Relaxed structures: P63/mmc NiAs(10-11) on P63/mmc Mg(10-10)

4 cells of NiAs(10-11) on 5 of Mg(10-10), with [2-1-1-3] along [1-21-3]; the film is strained by −0.8% and −2.0% in the plane and +1.8% along its normal. The learned potential PET-MAD placed the film on the substrate, for up to three pairs of terminations. DFT then relaxed up to 6 Å on each side of the interface, with the rest of the substrate held and the rest of the film rigid, and the same atoms of each slab alone.

The interface (40 As, 50 Mg and 40 Ni atoms), relaxed in r2SCAN+rVV10:
130
Lattice="3.1418 5.2365 0 -12.567 5.2365 0 0 0 38.4" pbc="T T F"
Mg -6.287 3.925 6.729
Mg -3.146 3.925 6.729
Mg -0.004 3.925 6.729
Mg -9.429 9.161 6.729
Mg -6.287 9.161 6.729
Mg -1.575 1.307 7.493
Mg -11 6.543 7.493
Mg -7.858 6.543 7.493
Mg -4.717 6.543 7.493
Mg -1.575 6.543 7.493
Mg -7.857 3.926 9.42
Mg -4.716 3.926 9.42
Mg -1.574 3.926 9.42
Mg 1.568 3.926 9.42
Mg -7.857 9.163 9.42
Mg -3.144 1.31 10.272
Mg -0.002 1.31 10.272
Mg -9.427 6.546 10.272
Mg -6.285 6.546 10.272
Mg -3.144 6.546 10.272
Mg -9.425 3.927 12.126
Mg -6.284 3.927 12.126
Mg -3.142 3.927 12.126
Mg 0 3.927 12.126
Mg -9.425 9.164 12.126
Mg -1.571 1.309 13.033
Mg -10.996 6.546 13.033
Mg -7.854 6.546 13.033
Mg -4.713 6.546 13.033
Mg -1.571 6.546 13.033
Mg -1.574 3.923 14.845
Mg 1.517 3.904 14.783
Mg -7.846 9.108 14.839
Mg -4.721 3.982 14.876
Mg -7.84 3.945 15.052
Mg -0.03 1.298 15.712
Mg -9.501 6.441 15.697
Mg 0.045 6.486 15.768
Mg -3.068 6.628 15.766
Mg -6.275 6.601 15.86
Mg -9.564 9.062 17.268
Mg -3.063 3.987 17.437
Mg -0.043 3.735 17.77
Mg -6.257 4.189 17.861
Mg -6.338 8.916 18.247
Mg -8.277 6.692 18.349
Mg -11.182 6.215 18.384
Mg -1.344 6.707 18.412
Mg -1.487 1.04 18.544
Mg -4.293 6.553 18.493
Ni -4.377 4.09 19.642
Ni -8.693 9.108 19.575
Ni -6.332 6.241 19.829
As -2.338 3.119 20.035
Ni -0.018 2.687 20.344
As -8.048 4.952 20.432
As -0.096 5.091 20.354
As -10.283 7.707 20.458
As -5.694 2.474 20.572
Ni -2.394 5.345 20.663
Ni -10.265 5.313 20.809
As -0.011 0.317 20.912
Ni -4.863 7.93 20.86
As -7.194 8.089 21.003
As -4.672 5.649 21.268
Ni -1.857 1.466 21.61
Ni 1.377 4.074 22.052
Ni -6.423 4.206 22.07
Ni -8.816 6.742 22.158
Ni -1.115 6.718 22.258
As -0.241 2.7 23.114
As -2.583 5.202 23.191
As -10.397 5.317 23.241
As -4.858 7.988 23.303
Ni -0.205 0.287 23.449
Ni -7.264 8.159 23.493
Ni -2.592 2.879 23.585
Ni -4.953 5.541 23.593
As -4.931 3.155 23.705
As 0.545 5.745 23.7
As -7.295 5.772 23.714
As -9.653 8.396 23.682
Ni -0.983 4.321 24.811
Ni -8.857 4.362 24.843
Ni -3.305 6.936 24.794
Ni -11.237 6.989 24.777
As -0.205 0.296 25.921
As -2.561 2.914 25.921
As -4.918 5.532 25.921
As -7.274 8.151 25.921
Ni -4.93 3.142 26.16
Ni -7.286 5.76 26.16
Ni 0.568 5.76 26.16
Ni -9.643 8.379 26.16
As -7.3 3.371 26.399
As 0.555 3.371 26.399
As -9.656 5.99 26.399
As -1.802 5.99 26.399
Ni -1.021 1.938 27.452
Ni -3.377 4.557 27.452
Ni -5.734 7.175 27.452
Ni -8.09 9.793 27.452
As -4.937 3.133 28.647
As -7.293 5.752 28.647
As 0.561 5.751 28.647
As -9.649 8.37 28.647
Ni -7.332 3.336 28.847
Ni 0.522 3.336 28.847
Ni -9.689 5.955 28.847
Ni -1.834 5.955 28.847
As 0.5 0.939 28.99
As -1.856 3.557 28.99
As -4.213 6.175 28.99
As -6.569 8.793 28.99
Ni -3.389 2.163 30.185
Ni -5.745 4.781 30.185
Ni 2.109 4.781 30.185
Ni -8.102 7.399 30.185
Ni 0.626 1.051 31.259
As -7.3 3.359 31.321
As 0.554 3.359 31.321
Ni -1.731 3.669 31.259
As -9.656 5.977 31.321
As -1.802 5.977 31.321
Ni -4.087 6.288 31.259
Ni -6.443 8.906 31.259
As -1.717 1.306 31.741
As -4.073 3.925 31.741
As -6.429 6.543 31.741
As -8.786 9.161 31.741

The strained slab of P63/mmc NiAs(10-11) alone (40 As and 40 Ni atoms), relaxed in r2SCAN+rVV10:
80
Lattice="3.1418 5.2365 0 -12.567 5.2365 0 0 0 25.6" pbc="T T F"
As 0.035 0.529 7.087
As -4.662 5.741 7.085
As -2.519 2.963 7.18
As -7.2 8.228 7.194
As -5.672 2.446 7.39
As -7.94 5.134 7.417
As -0.058 5.156 7.392
As -10.403 7.715 7.398
Ni -0.171 2.874 7.714
Ni -2.339 5.311 7.714
Ni -10.226 5.359 7.719
Ni -4.845 8.074 7.714
Ni -1.664 1.238 8.6
Ni -4.127 3.98 8.579
Ni -6.376 6.473 8.582
Ni -8.835 9.22 8.573
Ni -8.877 6.737 9.139
Ni -1.026 6.741 9.127
Ni -6.537 4.031 9.199
Ni 1.326 4.022 9.196
As -0.289 2.602 10.074
As -10.474 5.239 10.059
As -2.615 5.234 10.056
As -4.999 7.834 10.071
Ni -0.277 0.229 10.535
Ni -2.624 2.849 10.506
Ni -4.989 5.466 10.532
Ni -7.331 8.089 10.499
As -4.971 3.094 10.681
As -7.355 5.705 10.66
As 0.496 5.7 10.661
As -9.68 8.331 10.683
Ni -8.906 4.296 11.736
Ni -1.053 4.293 11.739
Ni -11.25 6.921 11.725
Ni -3.392 6.915 11.723
As -0.243 0.265 12.865
As -2.6 2.883 12.865
As -4.956 5.502 12.865
As -7.312 8.12 12.865
Ni -4.968 3.111 13.104
Ni -7.325 5.729 13.104
Ni 0.53 5.729 13.104
Ni -9.681 8.348 13.104
As -7.338 3.341 13.344
As 0.516 3.341 13.344
As -9.694 5.959 13.344
As -1.84 5.959 13.344
Ni -1.059 1.908 14.396
Ni -3.416 4.526 14.396
Ni -5.772 7.144 14.396
Ni -8.128 9.762 14.396
As -4.975 3.102 15.591
As -7.331 5.721 15.591
As 0.523 5.721 15.591
As -9.688 8.339 15.591
Ni -7.371 3.305 15.791
Ni 0.484 3.305 15.791
Ni -9.727 5.924 15.791
Ni -1.873 5.924 15.791
As 0.462 0.908 15.934
As -1.895 3.526 15.934
As -4.251 6.144 15.934
As -6.607 8.762 15.934
Ni -3.427 2.132 17.129
Ni -5.784 4.75 17.129
Ni 2.071 4.75 17.129
Ni -8.14 7.368 17.129
Ni 0.587 1.02 18.203
Ni -1.769 3.639 18.203
Ni -4.125 6.257 18.203
Ni -6.482 8.875 18.203
As -7.338 3.328 18.265
As 0.516 3.328 18.265
As -9.695 5.946 18.265
As -1.84 5.946 18.265
As -1.755 1.275 18.685
As -4.111 3.894 18.685
As -6.468 6.512 18.685
As -8.824 9.13 18.685

The interface (40 As, 50 Mg and 40 Ni atoms), relaxed in r2SCAN+rVV10:
130
Lattice="3.1418 5.2365 0 -12.567 5.2365 0 0 0 38.4" pbc="T T F"
Mg -6.287 3.925 6.659
Mg -3.146 3.925 6.659
Mg -0.004 3.925 6.659
Mg -9.429 9.161 6.659
Mg -6.287 9.161 6.659
Mg -1.575 1.307 7.423
Mg -11 6.543 7.423
Mg -7.858 6.543 7.423
Mg -4.717 6.543 7.423
Mg -1.575 6.543 7.423
Mg -7.857 3.926 9.35
Mg -4.716 3.926 9.35
Mg -1.574 3.926 9.35
Mg 1.568 3.926 9.35
Mg -7.857 9.163 9.35
Mg -3.144 1.31 10.201
Mg -0.002 1.31 10.201
Mg -9.427 6.546 10.201
Mg -6.285 6.546 10.201
Mg -3.144 6.546 10.201
Mg -9.425 3.927 12.055
Mg -6.284 3.927 12.055
Mg -3.142 3.927 12.055
Mg 0 3.927 12.055
Mg -9.425 9.164 12.055
Mg -1.571 1.309 12.962
Mg -10.996 6.546 12.962
Mg -7.854 6.546 12.962
Mg -4.713 6.546 12.962
Mg -1.571 6.546 12.962
Mg -7.84 3.93 14.835
Mg -4.706 3.932 14.848
Mg -7.851 9.154 14.807
Mg -1.558 3.922 14.92
Mg 1.568 3.993 14.934
Mg 0.097 1.361 15.616
Mg -9.425 6.515 15.595
Mg -6.272 6.541 15.576
Mg -3.174 6.551 15.619
Mg -0.062 6.561 15.595
Mg -9.351 9.006 17.543
Mg -6.242 3.94 17.642
Mg -6.267 9.112 17.558
Mg -3.137 3.755 17.66
Mg -1.535 0.991 17.931
Mg -0.066 3.777 18.128
Mg -7.849 6.409 18.085
Mg -1.7 6.494 18.191
Mg -4.764 6.63 18.222
Mg -10.808 6.472 18.346
As -4.186 4.837 19.979
As -6.545 7.658 19.985
As -8.985 10.125 19.982
As -1.835 2.365 20.065
Ni -6.559 5.189 20.195
Ni -8.942 7.766 20.228
As -6.491 2.854 20.278
Ni 1.274 5.184 20.349
Ni -4.192 2.542 20.382
As 1.321 2.873 20.431
As -8.895 5.414 20.369
As -1.009 5.439 20.476
Ni -4.915 6.673 21.477
Ni -0.207 1.411 21.589
Ni -2.57 4.045 21.604
Ni -7.307 9.278 21.558
As -6.499 5.225 22.611
As -8.861 7.825 22.644
As -4.141 2.606 22.726
As 1.368 5.235 22.718
Ni -6.507 2.833 22.874
Ni 1.343 2.839 22.908
Ni -8.862 5.448 22.893
Ni -1.013 5.453 22.938
As -11.233 5.673 23.144
As -3.41 5.695 23.123
As -5.736 8.291 23.114
As -1.024 3.057 23.159
Ni -4.983 4.264 24.245
Ni -7.302 6.857 24.231
Ni -2.6 1.626 24.271
Ni -9.657 9.462 24.252
As -6.53 2.811 25.346
As 1.325 2.811 25.346
As -8.886 5.429 25.346
As -1.031 5.429 25.346
Ni -1.044 3.039 25.586
Ni -11.255 5.657 25.586
Ni -3.4 5.657 25.586
Ni -5.756 8.275 25.586
As -1.057 0.65 25.825
As -3.414 3.268 25.825
As -5.77 5.886 25.825
As -8.126 8.505 25.825
Ni -7.342 4.454 26.93
Ni 0.513 4.454 26.93
Ni -9.698 7.072 26.93
Ni -1.844 7.072 26.93
As -1.055 3.026 28.041
As -11.266 5.644 28.041
As -3.411 5.644 28.041
As -5.768 8.262 28.041
Ni -1.068 0.636 28.26
Ni -3.424 3.254 28.26
Ni -5.78 5.873 28.26
Ni -8.136 8.491 28.26
As -5.821 3.457 28.442
As 2.033 3.457 28.442
As -8.178 6.075 28.442
As -0.323 6.075 28.442
Ni 0.491 2.053 29.611
Ni -9.72 4.671 29.611
Ni -1.865 4.671 29.611
Ni -4.221 7.29 29.611
As -1.102 0.597 30.679
As -3.459 3.216 30.679
As -5.815 5.834 30.679
As -8.171 8.452 30.679
Ni -5.782 3.49 30.788
Ni 2.073 3.49 30.788
Ni -8.138 6.108 30.788
Ni -0.284 6.108 30.788
As -8.004 3.857 31.341
As -0.149 3.857 31.341
As -10.36 6.475 31.341
As -2.506 6.475 31.341
Ni -1.731 2.402 31.815
Ni -11.942 5.02 31.815
Ni -4.088 5.02 31.815
Ni -6.444 7.638 31.815

The strained slab of P63/mmc NiAs(10-11) alone (40 As and 40 Ni atoms), relaxed in r2SCAN+rVV10:
80
Lattice="3.1418 5.2365 0 -12.567 5.2365 0 0 0 25.6" pbc="T T F"
As -6.725 7.216 6.849
As -2.099 2.242 6.876
As -4.113 5.021 6.907
As -9.073 9.97 6.916
As -3.613 7.85 7.041
As 1.333 2.863 7.327
Ni -6.398 4.837 7.422
Ni 1.192 5.176 7.384
As -8.727 5.334 7.353
As -1.064 5.644 7.385
Ni -4.523 2.739 7.466
Ni -8.972 7.638 7.46
Ni -0.25 1.408 8.392
Ni -2.539 4.016 8.409
Ni -7.261 9.186 8.383
Ni -5.044 6.67 8.494
Ni -6.446 2.851 9.614
As 1.356 5.223 9.641
As -4.078 2.657 9.689
As -6.519 5.215 9.666
As -8.799 7.878 9.695
Ni 1.37 2.799 9.792
Ni -8.898 5.469 9.798
Ni -1.023 5.482 9.822
As -11.278 5.629 9.929
As -1.016 3.051 9.993
As -3.416 5.679 9.999
As -5.715 8.314 10.037
Ni -2.575 1.625 11.194
Ni -4.986 4.23 11.216
Ni -7.303 6.853 11.21
Ni -9.675 9.495 11.19
As -6.533 2.81 12.26
As 1.321 2.81 12.26
As -8.89 5.428 12.26
As -1.035 5.428 12.26
Ni -1.048 3.038 12.499
Ni -11.258 5.656 12.499
Ni -3.404 5.656 12.499
Ni -5.76 8.274 12.499
As -1.061 0.649 12.739
As -3.417 3.267 12.739
As -5.774 5.886 12.739
As -8.13 8.504 12.739
Ni -7.345 4.453 13.844
Ni 0.509 4.453 13.844
Ni -9.702 7.072 13.844
Ni -1.847 7.072 13.844
As -1.059 3.025 14.955
As -11.269 5.643 14.955
As -3.415 5.643 14.955
As -5.771 8.261 14.955
Ni -1.071 0.635 15.174
Ni -3.428 3.253 15.174
Ni -5.784 5.872 15.174
Ni -8.14 8.49 15.174
As -5.825 3.456 15.356
As 2.029 3.456 15.356
As -8.181 6.074 15.356
As -0.327 6.074 15.356
Ni 0.487 2.052 16.525
Ni -9.723 4.671 16.525
Ni -1.869 4.671 16.525
Ni -4.225 7.289 16.525
As -1.106 0.597 17.593
As -3.462 3.215 17.593
As -5.819 5.833 17.593
As -8.175 8.451 17.593
Ni -5.785 3.489 17.702
Ni 2.069 3.489 17.702
Ni -8.142 6.107 17.702
Ni -0.287 6.107 17.702
As -8.007 3.856 18.254
As -0.153 3.856 18.254
As -10.364 6.474 18.254
As -2.509 6.474 18.254
Ni -1.735 2.401 18.729
Ni -11.946 5.019 18.729
Ni -4.091 5.019 18.729
Ni -6.448 7.637 18.729
